Relaxed structures: I-42d AgGaTe2(101) on Pnma Sb2S3(100)

3 cells of AgGaTe2(101) on 3 of Sb2S3(100), with [13-1] along [010]; the film is strained by +1.6% and −1.5% in the plane and +0.0% along its normal. The learned potential PET-MAD placed the film on the substrate, for up to three pairs of terminations. DFT then relaxed up to 6 Å on each side of the interface, with the rest of the substrate held and the rest of the film rigid, and the same atoms of each slab alone.

The interface (24 Ag, 24 Ga, 72 S, 48 Sb and 48 Te atoms), relaxed in r2SCAN+rVV10:
216
Lattice="-11.5166 0 0 -3.8389 -11.2201 0 0 0 60.48" pbc="T T F"
S -14.405 -9.139 7.708
S -10.566 -9.139 7.708
S -6.727 -9.139 7.708
Sb -12.484 -10.792 8.398
Sb -8.645 -10.792 8.398
Sb -4.806 -10.792 8.398
S -12.484 -6.275 8.449
S -8.645 -6.275 8.449
S -4.806 -6.275 8.449
S -10.561 -1.448 9.525
S -6.722 -1.448 9.525
S -2.883 -1.448 9.525
Sb -10.565 -7.391 9.636
Sb -6.726 -7.391 9.636
Sb -2.887 -7.391 9.636
Sb -12.481 -3.622 10.386
Sb -8.642 -3.622 10.386
Sb -4.803 -3.622 10.386
S -12.481 -9.914 10.668
S -8.642 -9.914 10.668
S -4.803 -9.914 10.668
S -10.562 -4.971 11.42
S -6.724 -4.971 11.42
S -2.885 -4.971 11.42
Sb -10.568 -0.419 11.761
Sb -6.729 -0.419 11.761
Sb -2.89 -0.419 11.761
S -8.643 -2.197 12.437
S -4.805 -2.197 12.437
S -0.966 -2.197 12.437
S -10.557 -7.751 13.439
S -6.718 -7.751 13.439
S -2.879 -7.751 13.439
Sb -12.476 -5.997 14.091
Sb -8.637 -5.997 14.091
Sb -4.799 -5.997 14.091
S -12.476 -10.539 14.363
S -8.637 -10.539 14.363
S -4.799 -10.539 14.363
S -10.557 -4.241 15.211
S -6.718 -4.241 15.211
S -2.879 -4.241 15.211
Sb -14.396 -9.272 15.456
Sb -10.557 -9.272 15.456
Sb -6.718 -9.272 15.456
Sb -8.637 -1.948 16.112
Sb -4.799 -1.948 16.112
Sb -0.96 -1.948 16.112
S -12.476 -6.979 16.357
S -8.637 -6.979 16.357
S -4.799 -6.979 16.357
S -10.557 -0.681 17.205
S -6.718 -0.681 17.205
S -2.879 -0.681 17.205
Sb -10.557 -5.224 17.477
Sb -6.718 -5.224 17.477
Sb -2.879 -5.224 17.477
S -12.476 -3.47 18.129
S -8.637 -3.47 18.129
S -4.799 -3.47 18.129
S -14.396 -9.08 19.16
S -10.557 -9.08 19.16
S -6.718 -9.08 19.16
Sb -12.476 -10.834 19.813
Sb -8.637 -10.834 19.813
Sb -4.799 -10.834 19.813
S -12.476 -6.291 20.084
S -8.637 -6.291 20.084
S -4.799 -6.291 20.084
S -10.557 -1.369 20.933
S -6.718 -1.369 20.933
S -2.879 -1.369 20.933
Sb -10.557 -7.558 21.178
Sb -6.718 -7.558 21.178
Sb -2.879 -7.558 21.178
Sb -12.476 -3.662 21.834
Sb -8.637 -3.662 21.834
Sb -4.799 -3.662 21.834
S -12.476 -9.851 22.078
S -8.637 -9.851 22.078
S -4.799 -9.851 22.078
S -10.557 -4.929 22.927
S -6.718 -4.929 22.927
S -2.879 -4.929 22.927
Sb -10.557 -0.387 23.199
Sb -6.718 -0.387 23.199
Sb -2.879 -0.387 23.199
S -8.637 -2.14 23.851
S -4.799 -2.14 23.851
S -0.96 -2.14 23.851
S -10.575 -7.78 24.859
S -6.715 -7.796 24.867
S -2.878 -7.797 24.877
Sb -12.479 -5.999 25.497
Sb -8.622 -5.962 25.548
Sb -4.818 -6.033 25.525
S -4.786 -10.575 25.848
S -8.666 -10.529 25.841
S -12.473 -10.572 25.886
S -10.55 -4.274 26.613
S -6.75 -4.271 26.601
S -2.871 -4.289 26.62
Sb -14.4 -9.267 26.913
Sb -6.719 -9.255 26.903
Sb -10.562 -9.178 26.9
Sb -4.839 -1.815 27.471
Sb -0.956 -1.855 27.593
Sb -8.666 -1.824 27.657
S -12.47 -6.997 27.764
S -8.652 -7.036 27.767
S -4.799 -7.033 27.773
S -2.934 -0.683 28.629
S -10.587 -0.667 28.805
Sb -10.58 -5.209 28.898
Sb -2.864 -5.24 28.874
Sb -6.719 -5.136 28.943
S -6.684 -0.688 28.873
S -4.738 -3.472 29.421
S -12.481 -3.552 29.559
S -8.691 -3.488 29.573
Ag -6.207 -1.554 31.277
Te -11.733 -8.277 31.562
Te -1.454 -0.783 31.723
Ag -10.785 -5.885 32.103
Te -6.429 -4.183 32.106
Ag -4.405 -9.625 32.258
Ag -9.416 -8.448 33.033
Ag -10.608 -0.913 33.028
Ag -4.07 -4.687 33.212
Te -5.158 0.001 33.364
Te -3.766 -7.411 33.494
Te -10.201 -3.694 33.479
Ga -12.802 -8.221 33.956
Ga -2.658 -0.677 33.984
Ga -7.791 -4.478 34.221
Te -12.943 -10.751 34.79
Te -7.853 -7.064 34.783
Te -2.67 -3.192 34.893
Ga -6.727 -0.443 35.431
Ga -5.463 -7.941 35.473
Ga -11.851 -4.201 35.472
Te -12.017 -6.77 36.03
Te -5.641 -10.495 36.051
Te -6.894 -2.97 36.151
Ag -9.537 -7.64 36.902
Ag -4.419 -3.9 36.902
Ag -10.816 -0.16 36.902
Te -9.748 -10.32 37.569
Te -4.629 -6.58 37.569
Te -11.027 -2.839 37.569
Ag -7.181 -11.026 38.3
Ag -13.579 -7.286 38.3
Ag -8.461 -3.546 38.3
Te -13.71 -9.945 39.062
Te -8.592 -6.205 39.062
Te -3.473 -2.465 39.062
Ga -11.273 -10.678 39.681
Ga -6.154 -6.938 39.681
Ga -12.552 -3.198 39.681
Te -6.202 -9.489 40.374
Te -12.6 -5.749 40.374
Te -7.481 -2.009 40.374
Ga -3.831 -10.357 41.078
Ga -10.229 -6.617 41.078
Ga -5.111 -2.877 41.078
Te -10.372 -9.192 41.663
Te -5.254 -5.452 41.663
Te -11.652 -1.712 41.663
Ag -7.885 -10.055 42.498
Ag -2.766 -6.315 42.498
Ag -9.164 -2.575 42.498
Te -14.493 -8.994 43.165
Te -9.375 -5.254 43.165
Te -4.256 -1.514 43.165
Ag -11.927 -9.701 43.896
Ag -6.809 -5.961 43.896
Ag -1.69 -2.221 43.896
Te -6.939 -8.619 44.658
Te -1.821 -4.879 44.658
Te -8.219 -1.139 44.658
Ga -4.502 -9.352 45.277
Ga -10.9 -5.612 45.277
Ga -5.781 -1.872 45.277
Te -10.947 -8.164 45.97
Te -5.829 -4.424 45.97
Te -0.711 -0.684 45.97
Ga -8.577 -9.031 46.674
Ga -3.459 -5.291 46.674
Ga -9.857 -1.551 46.674
Te -3.602 -7.867 47.259
Te -10 -4.127 47.259
Te -4.881 -0.387 47.259
Ag -12.641 -8.785 48.109
Ag -7.522 -5.045 48.109
Ag -2.404 -1.304 48.109
Te -7.73 -7.719 48.782
Te -2.612 -3.979 48.782
Te -9.01 -0.239 48.782
Ag -5.099 -8.186 49.585
Ag -11.497 -4.446 49.585
Ag -6.379 -0.706 49.585
Te -5.218 -10.938 50.145
Te -11.616 -7.198 50.145
Te -6.497 -3.458 50.145
Ga -9.235 -8.112 50.92
Ga -4.116 -4.372 50.92
Ga -10.514 -0.632 50.92
Ga -13.585 -8.065 51.565
Ga -8.467 -4.325 51.565
Ga -3.348 -0.585 51.565
Te -9.422 -10.568 51.868
Te -4.304 -6.828 51.868
Te -10.702 -3.088 51.868
Te -13.367 -10.3 52.769
Te -8.249 -6.56 52.769
Te -3.13 -2.82 52.769

The strained slab of I-42d AgGaTe2(101) alone (24 Ag, 24 Ga and 48 Te atoms), relaxed in r2SCAN+rVV10:
96
Lattice="-11.5166 0 0 -3.8389 -11.2201 0 0 0 34.56" pbc="T T F"
Te -11.754 -8.249 6.726
Te -6.635 -4.508 6.725
Te -1.517 -0.768 6.726
Ag -4.503 -9.612 7.41
Ag -10.9 -5.873 7.41
Ag -5.782 -2.131 7.409
Ag -9.436 -8.335 8.144
Ag -4.317 -4.594 8.143
Ag -10.716 -0.855 8.143
Te -8.918 -11.114 8.598
Te -3.8 -7.373 8.598
Te -10.198 -3.634 8.598
Ga -12.84 -8.214 9.075
Ga -7.721 -4.473 9.075
Ga -2.603 -0.733 9.075
Te -12.952 -10.758 9.885
Te -7.833 -7.017 9.885
Te -2.715 -3.277 9.885
Ga -5.461 -7.948 10.562
Ga -11.859 -4.208 10.562
Ga -6.741 -0.468 10.562
Te -5.613 -10.514 11.141
Te -12.011 -6.774 11.14
Te -6.893 -3.034 11.141
Ag -9.525 -7.644 11.987
Ag -4.407 -3.904 11.987
Ag -10.805 -0.164 11.987
Te -9.736 -10.324 12.654
Te -4.618 -6.584 12.654
Te -11.016 -2.844 12.654
Ag -7.17 -11.03 13.386
Ag -13.568 -7.29 13.386
Ag -8.45 -3.55 13.386
Te -13.699 -9.949 14.147
Te -8.58 -6.209 14.147
Te -3.462 -2.469 14.147
Ga -11.261 -10.682 14.766
Ga -6.143 -6.942 14.766
Ga -12.541 -3.202 14.766
Te -6.19 -9.493 15.459
Te -12.588 -5.753 15.459
Te -7.47 -2.013 15.459
Ga -3.82 -10.361 16.163
Ga -10.218 -6.621 16.163
Ga -5.1 -2.881 16.163
Te -10.361 -9.197 16.748
Te -5.243 -5.456 16.748
Te -11.641 -1.716 16.748
Ag -7.873 -10.059 17.583
Ag -2.755 -6.319 17.583
Ag -9.153 -2.579 17.583
Te -14.482 -8.998 18.25
Te -9.363 -5.258 18.25
Te -4.245 -1.518 18.25
Ag -11.916 -9.705 18.981
Ag -6.797 -5.965 18.981
Ag -1.679 -2.225 18.981
Te -6.928 -8.623 19.743
Te -1.81 -4.883 19.743
Te -8.208 -1.143 19.743
Ga -4.49 -9.357 20.362
Ga -10.888 -5.617 20.362
Ga -5.77 -1.876 20.362
Te -10.936 -8.168 21.055
Te -5.818 -4.428 21.055
Te -0.699 -0.688 21.055
Ga -8.566 -9.036 21.759
Ga -3.447 -5.295 21.759
Ga -9.845 -1.555 21.759
Te -3.59 -7.871 22.344
Te -9.988 -4.131 22.344
Te -4.87 -0.391 22.344
Ag -12.629 -8.789 23.194
Ag -7.511 -5.049 23.194
Ag -2.392 -1.309 23.194
Te -7.719 -7.723 23.867
Te -2.6 -3.983 23.867
Te -8.999 -0.243 23.867
Ag -5.088 -8.19 24.67
Ag -11.486 -4.45 24.67
Ag -6.367 -0.71 24.67
Te -5.206 -10.943 25.23
Te -11.604 -7.202 25.23
Te -6.486 -3.463 25.23
Ga -9.223 -8.116 26.005
Ga -4.105 -4.376 26.005
Ga -10.503 -0.636 26.005
Ga -13.574 -8.069 26.65
Ga -8.455 -4.329 26.65
Ga -3.337 -0.589 26.65
Te -9.411 -10.572 26.953
Te -4.292 -6.832 26.953
Te -10.691 -3.092 26.953
Te -13.356 -10.304 27.854
Te -8.237 -6.564 27.854
Te -3.119 -2.824 27.854

The interface (24 Ag, 24 Ga, 72 S, 48 Sb and 48 Te atoms), relaxed in r2SCAN+rVV10:
216
Lattice="-11.5166 0 0 -3.8389 -11.2201 0 0 0 60.48" pbc="T T F"
S -14.405 -9.139 7.715
S -10.566 -9.139 7.715
S -6.727 -9.139 7.715
Sb -12.484 -10.792 8.404
Sb -8.645 -10.792 8.404
Sb -4.806 -10.792 8.404
S -12.484 -6.275 8.456
S -8.645 -6.275 8.456
S -4.806 -6.275 8.456
S -10.561 -1.448 9.532
S -6.722 -1.448 9.532
S -2.883 -1.448 9.532
Sb -10.565 -7.391 9.643
Sb -6.726 -7.391 9.643
Sb -2.887 -7.391 9.643
Sb -12.481 -3.622 10.392
Sb -8.642 -3.622 10.392
Sb -4.803 -3.622 10.392
S -12.481 -9.914 10.675
S -8.642 -9.914 10.675
S -4.803 -9.914 10.675
S -10.562 -4.971 11.427
S -6.724 -4.971 11.427
S -2.885 -4.971 11.427
Sb -10.568 -0.419 11.768
Sb -6.729 -0.419 11.768
Sb -2.89 -0.419 11.768
S -8.643 -2.197 12.443
S -4.805 -2.197 12.443
S -0.966 -2.197 12.443
S -10.557 -7.751 13.445
S -6.718 -7.751 13.445
S -2.879 -7.751 13.445
Sb -12.476 -5.997 14.098
Sb -8.637 -5.997 14.098
Sb -4.799 -5.997 14.098
S -12.476 -10.539 14.369
S -8.637 -10.539 14.369
S -4.799 -10.539 14.369
S -10.557 -4.241 15.218
S -6.718 -4.241 15.218
S -2.879 -4.241 15.218
Sb -14.396 -9.272 15.463
Sb -10.557 -9.272 15.463
Sb -6.718 -9.272 15.463
Sb -8.637 -1.948 16.119
Sb -4.799 -1.948 16.119
Sb -0.96 -1.948 16.119
S -12.476 -6.979 16.363
S -8.637 -6.979 16.363
S -4.799 -6.979 16.363
S -10.557 -0.681 17.212
S -6.718 -0.681 17.212
S -2.879 -0.681 17.212
Sb -10.557 -5.224 17.484
Sb -6.718 -5.224 17.484
Sb -2.879 -5.224 17.484
S -12.476 -3.47 18.136
S -8.637 -3.47 18.136
S -4.799 -3.47 18.136
S -14.396 -9.08 19.167
S -10.557 -9.08 19.167
S -6.718 -9.08 19.167
Sb -12.476 -10.834 19.819
Sb -8.637 -10.834 19.819
Sb -4.799 -10.834 19.819
S -12.476 -6.291 20.091
S -8.637 -6.291 20.091
S -4.799 -6.291 20.091
S -10.557 -1.369 20.94
S -6.718 -1.369 20.94
S -2.879 -1.369 20.94
Sb -10.557 -7.558 21.184
Sb -6.718 -7.558 21.184
Sb -2.879 -7.558 21.184
Sb -12.476 -3.662 21.84
Sb -8.637 -3.662 21.84
Sb -4.799 -3.662 21.84
S -12.476 -9.851 22.085
S -8.637 -9.851 22.085
S -4.799 -9.851 22.085
S -10.557 -4.929 22.934
S -6.718 -4.929 22.934
S -2.879 -4.929 22.934
Sb -10.557 -0.387 23.205
Sb -6.718 -0.387 23.205
Sb -2.879 -0.387 23.205
S -8.637 -2.14 23.858
S -4.799 -2.14 23.858
S -0.96 -2.14 23.858
S -2.768 -7.794 24.844
S -10.571 -7.8 24.909
S -6.798 -7.797 24.878
Sb -12.434 -6.01 25.547
Sb -4.813 -5.987 25.5
Sb -8.613 -6.007 25.588
S -12.41 -10.603 25.858
S -8.654 -10.57 25.867
S -4.818 -10.516 25.853
S -2.956 -4.262 26.526
S -6.667 -4.379 26.666
S -10.52 -4.258 26.745
Sb -6.726 -9.25 26.921
Sb -14.488 -9.111 26.929
Sb -10.518 -9.238 26.96
Sb -8.639 -1.506 27.388
Sb -4.836 -1.768 27.644
Sb -0.979 -1.836 27.607
S -4.744 -7.17 27.666
S -12.458 -6.996 27.815
S -8.669 -7.012 27.848
S -10.555 -0.644 28.716
Sb -2.919 -5.105 28.837
S -6.779 -0.601 28.792
S -2.882 -0.642 28.79
Sb -10.563 -5.248 28.962
Sb -6.66 -5.194 29.008
S -12.582 -3.533 29.535
S -4.824 -3.453 29.584
S -8.451 -3.585 29.683
Te -9.276 -10.086 31.61
Te -4.279 -6.632 31.63
Te -10.689 -2.265 31.923
Ga -8.544 -3.624 32.2
Te -13.395 -9.943 32.531
Te -8.393 -6.248 32.497
Te -3.196 -2.457 32.689
Ga -7.315 -11.136 32.825
Ga -13.683 -7.408 32.85
Ga -11.045 -10.768 33.419
Ga -6.069 -6.963 33.508
Ga -12.384 -3.114 33.639
Te -7.205 -2.151 33.963
Te -5.906 -9.535 34.237
Te -12.269 -5.745 34.178
Ag -14.845 -10.461 34.848
Ag -9.727 -6.77 34.889
Ag -4.739 -2.983 34.926
Te -10.248 -9.413 35.565
Te -5.114 -5.645 35.585
Te -11.43 -1.859 35.709
Ag -8.765 -2.578 36.22
Ag -7.662 -10.063 36.32
Ag -2.491 -6.325 36.276
Te -14.157 -8.99 37.099
Te -9.038 -5.25 37.099
Te -3.92 -1.51 37.099
Ga -11.719 -9.723 37.717
Ga -6.601 -5.984 37.717
Ga -1.482 -2.244 37.717
Te -6.648 -8.535 38.411
Te -13.046 -4.795 38.411
Te -7.928 -1.055 38.411
Ga -4.278 -9.402 39.115
Ga -10.676 -5.662 39.115
Ga -5.558 -1.922 39.115
Te -10.819 -8.238 39.7
Te -5.7 -4.498 39.7
Te -0.582 -0.758 39.7
Ag -8.331 -9.101 40.535
Ag -3.213 -5.361 40.535
Ag -9.611 -1.621 40.535
Te -3.423 -8.04 41.202
Te -9.821 -4.3 41.202
Te -4.703 -0.56 41.202
Ag -12.374 -8.746 41.933
Ag -7.255 -5.006 41.933
Ag -2.137 -1.266 41.933
Te -7.386 -7.665 42.695
Te -2.268 -3.925 42.695
Te -8.666 -0.185 42.695
Ga -4.948 -8.398 43.313
Ga -11.346 -4.658 43.313
Ga -6.228 -0.918 43.313
Te -4.996 -10.95 44.007
Te -11.394 -7.21 44.007
Te -6.276 -3.47 44.007
Ga -9.024 -8.077 44.711
Ga -3.905 -4.337 44.711
Ga -10.303 -0.597 44.711
Te -9.167 -10.653 45.296
Te -4.048 -6.913 45.296
Te -10.446 -3.173 45.296
Ag -13.077 -7.775 46.131
Ag -7.958 -4.035 46.131
Ag -2.84 -0.295 46.131
Te -13.287 -10.455 46.798
Te -8.169 -6.715 46.798
Te -3.051 -2.975 46.798
Ag -10.721 -11.161 47.529
Ag -5.603 -7.421 47.529
Ag -12.001 -3.681 47.529
Te -5.727 -10.072 48.307
Te -12.125 -6.332 48.307
Te -7.006 -2.592 48.307
Ga -14.809 -10.802 48.913
Ga -9.69 -7.062 48.913
Ga -4.572 -3.322 48.913
Te -9.702 -9.64 49.596
Te -4.583 -5.9 49.596
Te -10.981 -2.16 49.596
Ga -7.309 -10.441 50.392
Ga -13.707 -6.702 50.392
Ga -8.589 -2.962 50.392
Te -13.684 -9.353 50.824
Te -8.566 -5.613 50.824
Te -3.447 -1.873 50.824
Ag -11.375 -10.93 51.339
Ag -6.257 -7.19 51.339
Ag -12.655 -3.45 51.339
Ag -4.483 -9.382 52.048
Ag -10.881 -5.642 52.048
Ag -5.763 -1.902 52.048
Te -6.994 -9.398 52.753
Te -13.393 -5.658 52.753
Te -8.274 -1.918 52.753

The strained slab of I-42d AgGaTe2(101) alone (24 Ag, 24 Ga and 48 Te atoms), relaxed in r2SCAN+rVV10:
96
Lattice="-11.5166 0 0 -3.8389 -11.2201 0 0 0 34.56" pbc="T T F"
Te -9.377 -10.219 6.701
Te -4.258 -6.479 6.7
Te -10.656 -2.739 6.7
Te -13.446 -9.949 7.682
Te -8.327 -6.208 7.682
Te -3.209 -2.469 7.681
Ga -7.363 -11.142 7.932
Ga -13.762 -7.402 7.932
Ga -8.643 -3.661 7.932
Ga -11.098 -10.682 8.585
Ga -5.978 -6.942 8.584
Ga -12.377 -3.202 8.585
Te -5.924 -9.535 9.313
Te -12.322 -5.795 9.313
Te -7.203 -2.055 9.313
Ag -14.883 -10.475 9.988
Ag -9.764 -6.735 9.988
Ag -4.646 -2.995 9.988
Te -10.22 -9.378 10.71
Te -5.101 -5.638 10.71
Te -11.5 -1.898 10.71
Ag -7.633 -10.077 11.428
Ag -2.514 -6.337 11.427
Ag -8.912 -2.597 11.428
Te -14.139 -9.004 12.218
Te -9.021 -5.264 12.218
Te -3.902 -1.524 12.218
Ga -11.702 -9.738 12.836
Ga -6.583 -5.997 12.836
Ga -1.465 -2.257 12.836
Te -6.631 -8.549 13.53
Te -13.029 -4.809 13.53
Te -7.91 -1.069 13.53
Ga -4.261 -9.416 14.234
Ga -10.659 -5.676 14.234
Ga -5.54 -1.936 14.234
Te -10.801 -8.252 14.818
Te -5.683 -4.512 14.818
Te -0.565 -0.772 14.818
Ag -8.314 -9.115 15.653
Ag -3.195 -5.375 15.653
Ag -9.593 -1.635 15.653
Te -3.406 -8.054 16.321
Te -9.804 -4.314 16.321
Te -4.685 -0.574 16.321
Ag -12.356 -8.761 17.052
Ag -7.238 -5.021 17.052
Ag -2.119 -1.28 17.052
Te -7.369 -7.679 17.814
Te -2.25 -3.939 17.814
Te -8.648 -0.199 17.814
Ga -4.931 -8.412 18.432
Ga -11.329 -4.672 18.432
Ga -6.21 -0.932 18.432
Te -4.978 -10.963 19.126
Te -11.377 -7.223 19.126
Te -6.258 -3.484 19.126
Ga -9.006 -8.091 19.83
Ga -3.888 -4.351 19.83
Ga -10.286 -0.611 19.83
Te -9.149 -10.667 20.414
Te -4.031 -6.927 20.414
Te -10.429 -3.187 20.414
Ag -13.059 -7.789 21.249
Ag -7.941 -4.049 21.249
Ag -2.822 -0.309 21.249
Te -13.27 -10.469 21.917
Te -8.152 -6.729 21.917
Te -3.033 -2.989 21.917
Ag -10.704 -11.175 22.648
Ag -5.585 -7.435 22.648
Ag -11.983 -3.695 22.648
Te -5.709 -10.086 23.425
Te -12.107 -6.346 23.425
Te -6.989 -2.606 23.425
Ga -14.791 -10.816 24.032
Ga -9.673 -7.076 24.032
Ga -4.554 -3.336 24.032
Te -9.684 -9.654 24.714
Te -4.566 -5.914 24.714
Te -10.964 -2.174 24.714
Ga -7.292 -10.456 25.511
Ga -13.69 -6.715 25.511
Ga -8.571 -2.976 25.511
Te -13.667 -9.367 25.943
Te -8.548 -5.627 25.943
Te -3.43 -1.887 25.943
Ag -11.357 -10.944 26.457
Ag -6.239 -7.204 26.457
Ag -12.637 -3.464 26.457
Ag -4.466 -9.396 27.166
Ag -10.864 -5.656 27.166
Ag -5.745 -1.916 27.166
Te -6.977 -9.412 27.872
Te -13.375 -5.672 27.872
Te -8.257 -1.932 27.872
